Relaxed surfaces of Sr3Rh2Sn2 (Pbcm)

Miller indices refer to the conventional cell with roughly a = 6.3 Å, b = 8.5 Å, c = 14.5 Å. A slab's termination, or an adsorbate's site, needn't be the most stable one. Unless it was free, the lattice is the bulk crystal's, which may come from another functional.

A (100) slab with H added as an adsorbate (1 H, 16 Rh, 16 Sn and 24 Sr atoms), relaxed in RPBE with the first 28 atoms held:
57
Lattice="8.6028 0 0 0 14.664 0 0 0 26.1993" pbc="T T F"
Sn 0.96 3.666 6.454
Sn 3.342 10.998 6.454
Sr 3.502 1.305 6.58
Sr 3.502 6.027 6.58
Sr 0.8 8.637 6.58
Sr 0.8 13.359 6.58
Rh 0.35 1.356 7.813
Sr 6.561 3.666 7.843
Rh 0.35 5.976 7.813
Rh 3.951 8.688 7.813
Sr 6.343 10.998 7.843
Rh 3.951 13.308 7.813
Sn 6.452 0 7.943
Sn 6.452 7.332 7.943
Rh 4.594 1.334 9.445
Rh 4.594 5.998 9.445
Rh 8.31 8.666 9.445
Rh 8.31 13.33 9.445
Sn 2.151 0 9.459
Sn 2.151 7.332 9.459
Sr 2.116 3.666 9.558
Sr 2.185 10.998 9.558
Sn 5.143 3.666 10.832
Sn 7.762 10.998 10.832
Sr 7.743 1.398 10.893
Sr 7.743 5.934 10.893
Sr 5.162 8.73 10.893
Sr 5.162 13.266 10.893
Sr 3.44 1.409 12.81
Sr 3.44 5.923 12.81
Sr 0.867 8.73 12.812
Sr 0.867 13.266 12.812
Sn 0.835 3.666 12.861
Sn 3.478 10.998 12.878
Sr 6.424 3.666 14.15
Sr 6.534 10.998 14.103
Rh 3.999 8.647 14.217
Rh 3.999 13.349 14.217
Rh 0.259 1.342 14.251
Rh 0.259 5.99 14.251
Sn 6.427 7.339 14.277
Sn 6.427 14.657 14.277
Sn 2.12 0.004 15.733
Sn 2.12 7.328 15.733
Rh 4.61 1.325 15.908
Sr 2.17 3.666 15.876
Rh 4.61 6.007 15.908
Rh 8.258 8.694 15.866
Sr 2.12 10.998 15.909
Rh 8.258 13.302 15.866
Sr 7.711 1.247 17.146
Sr 7.711 6.085 17.146
Sr 4.982 8.847 17.144
Sr 4.982 13.149 17.144
Sn 5.193 3.666 17.211
Sn 7.725 10.998 17.201
H 3.843 10.998 17.603

A (100) slab with H added as an adsorbate (1 H, 16 Rh, 16 Sn and 24 Sr atoms), relaxed in RPBE with the first 28 atoms held:
57
Lattice="8.6028 0 0 0 14.664 0 0 0 26.1993" pbc="T T F"
Sn 0.96 3.666 6.454
Sn 3.342 10.998 6.454
Sr 3.502 1.305 6.58
Sr 3.502 6.027 6.58
Sr 0.8 8.637 6.58
Sr 0.8 13.359 6.58
Rh 0.35 1.356 7.813
Sr 6.561 3.666 7.843
Rh 0.35 5.976 7.813
Rh 3.951 8.688 7.813
Sr 6.343 10.998 7.843
Rh 3.951 13.308 7.813
Sn 6.452 0 7.943
Sn 6.452 7.332 7.943
Rh 4.594 1.334 9.445
Rh 4.594 5.998 9.445
Rh 8.31 8.666 9.445
Rh 8.31 13.33 9.445
Sn 2.151 0 9.459
Sn 2.151 7.332 9.459
Sr 2.116 3.666 9.558
Sr 2.185 10.998 9.558
Sn 5.143 3.666 10.832
Sn 7.762 10.998 10.832
Sr 7.743 1.398 10.893
Sr 7.743 5.934 10.893
Sr 5.162 8.73 10.893
Sr 5.162 13.266 10.893
Sr 3.441 1.387 12.784
Sr 3.446 5.932 12.796
Sr 0.868 8.732 12.791
Sr 0.844 13.262 12.782
Sn 0.859 3.656 12.87
Sn 3.459 11.017 12.875
Sr 6.442 3.673 14.13
Sr 6.491 10.992 14.136
Rh 0.305 1.323 14.248
Sn 6.463 7.328 14.239
Rh 4.024 13.348 14.245
Sn 6.45 0.01 14.253
Rh 0.302 6 14.251
Rh 4.022 8.678 14.253
Sn 2.16 7.341 15.736
Sn 2.119 14.59 15.725
Sr 2.304 3.656 15.862
Rh 4.648 5.973 15.864
Rh 8.267 8.685 15.878
Sr 2.04 10.974 15.868
Rh 8.243 13.304 15.892
Rh 4.533 1.363 16.032
Sr 7.804 1.316 17.102
Sr 7.871 6.057 17.127
Sr 5.108 8.62 17.123
Sr 5.107 13.341 17.128
Sn 7.634 10.987 17.249
H 3.623 1.865 17.296
Sn 5.358 3.769 17.279

A (100) slab with S added as an adsorbate (16 Rh, 1 S, 16 Sn and 24 Sr atoms), relaxed in RPBE with the first 28 atoms held:
57
Lattice="8.6028 0 0 0 14.664 0 0 0 26.1993" pbc="T T F"
Sn 0.96 3.666 6.454
Sn 3.342 10.998 6.454
Sr 3.502 1.305 6.58
Sr 3.502 6.027 6.58
Sr 0.8 8.637 6.58
Sr 0.8 13.359 6.58
Rh 0.35 1.356 7.813
Sr 6.561 3.666 7.843
Rh 0.35 5.976 7.813
Rh 3.951 8.688 7.813
Sr 6.343 10.998 7.843
Rh 3.951 13.308 7.813
Sn 6.452 0 7.943
Sn 6.452 7.332 7.943
Rh 4.594 1.334 9.445
Rh 4.594 5.998 9.445
Rh 8.31 8.666 9.445
Rh 8.31 13.33 9.445
Sn 2.151 0 9.459
Sn 2.151 7.332 9.459
Sr 2.116 3.666 9.558
Sr 2.185 10.998 9.558
Sn 5.143 3.666 10.832
Sn 7.762 10.998 10.832
Sr 7.743 1.398 10.893
Sr 7.743 5.934 10.893
Sr 5.162 8.73 10.893
Sr 5.162 13.266 10.893
Sr 3.438 1.437 12.84
Sr 3.438 5.895 12.84
Sr 0.87 8.725 12.774
Sr 0.87 13.271 12.774
Sn 0.837 3.666 12.883
Sn 3.476 10.998 12.863
Sr 6.441 3.666 14.141
Sr 6.509 10.998 14.133
Rh 0.279 1.304 14.207
Rh 0.279 6.028 14.207
Rh 4.033 8.662 14.238
Rh 4.033 13.334 14.238
Sn 6.472 7.336 14.294
Sn 6.472 14.661 14.294
Sn 2.143 7.338 15.707
Sn 2.143 14.658 15.707
Sr 2.003 10.998 15.82
Rh 4.634 1.327 15.886
Rh 4.634 6.005 15.886
Rh 8.289 8.707 15.873
Rh 8.289 13.289 15.873
Sr 1.922 3.666 16.061
Sn 5.02 3.666 17.086
Sr 5.057 8.668 17.12
Sr 5.057 13.328 17.12
Sn 7.634 10.998 17.241
Sr 7.789 1.291 17.317
Sr 7.789 6.041 17.317
S 0.204 3.666 18.341

A (100) slab (16 Rh, 16 Sn and 24 Sr atoms), relaxed in RPBE with the first 28 atoms held:
56
Lattice="8.6028 0 0 0 14.664 0 0 0 26.1993" pbc="T T F"
Sn 0.96 3.666 6.454
Sn 3.342 10.998 6.454
Sr 3.502 1.305 6.58
Sr 3.502 6.027 6.58
Sr 0.8 8.637 6.58
Sr 0.8 13.359 6.58
Rh 0.35 1.356 7.813
Sr 6.561 3.666 7.843
Rh 0.35 5.976 7.813
Rh 3.951 8.688 7.813
Sr 6.343 10.998 7.843
Rh 3.951 13.308 7.813
Sn 6.452 0 7.943
Sn 6.452 7.332 7.943
Rh 4.594 1.334 9.445
Rh 4.594 5.998 9.445
Rh 8.31 8.666 9.445
Rh 8.31 13.33 9.445
Sn 2.151 0 9.459
Sn 2.151 7.332 9.459
Sr 2.116 3.666 9.558
Sr 2.185 10.998 9.558
Sn 5.143 3.666 10.832
Sn 7.762 10.998 10.832
Sr 7.743 1.398 10.893
Sr 7.743 5.934 10.893
Sr 5.162 8.73 10.893
Sr 5.162 13.266 10.893
Sr 3.446 1.399 12.807
Sr 3.446 5.933 12.807
Sr 0.865 8.726 12.8
Sr 0.865 13.27 12.8
Sn 0.849 3.666 12.865
Sn 3.459 10.998 12.864
Sr 6.427 3.666 14.136
Sr 6.486 10.998 14.134
Rh 0.299 1.331 14.248
Rh 0.299 6.001 14.248
Sn 6.458 7.334 14.238
Rh 4.013 8.666 14.248
Rh 4.013 13.331 14.248
Sn 6.458 14.662 14.238
Sn 2.156 0.001 15.751
Sn 2.156 7.331 15.751
Rh 4.658 1.354 15.885
Sr 2.248 3.666 15.862
Rh 4.658 5.978 15.885
Rh 8.261 8.685 15.885
Sr 2.053 10.998 15.858
Rh 8.261 13.311 15.885
Sr 7.804 1.3 17.113
Sr 7.804 6.032 17.113
Sr 5.103 8.64 17.112
Sr 5.103 13.356 17.112
Sn 5.262 3.666 17.235
Sn 7.646 10.998 17.236
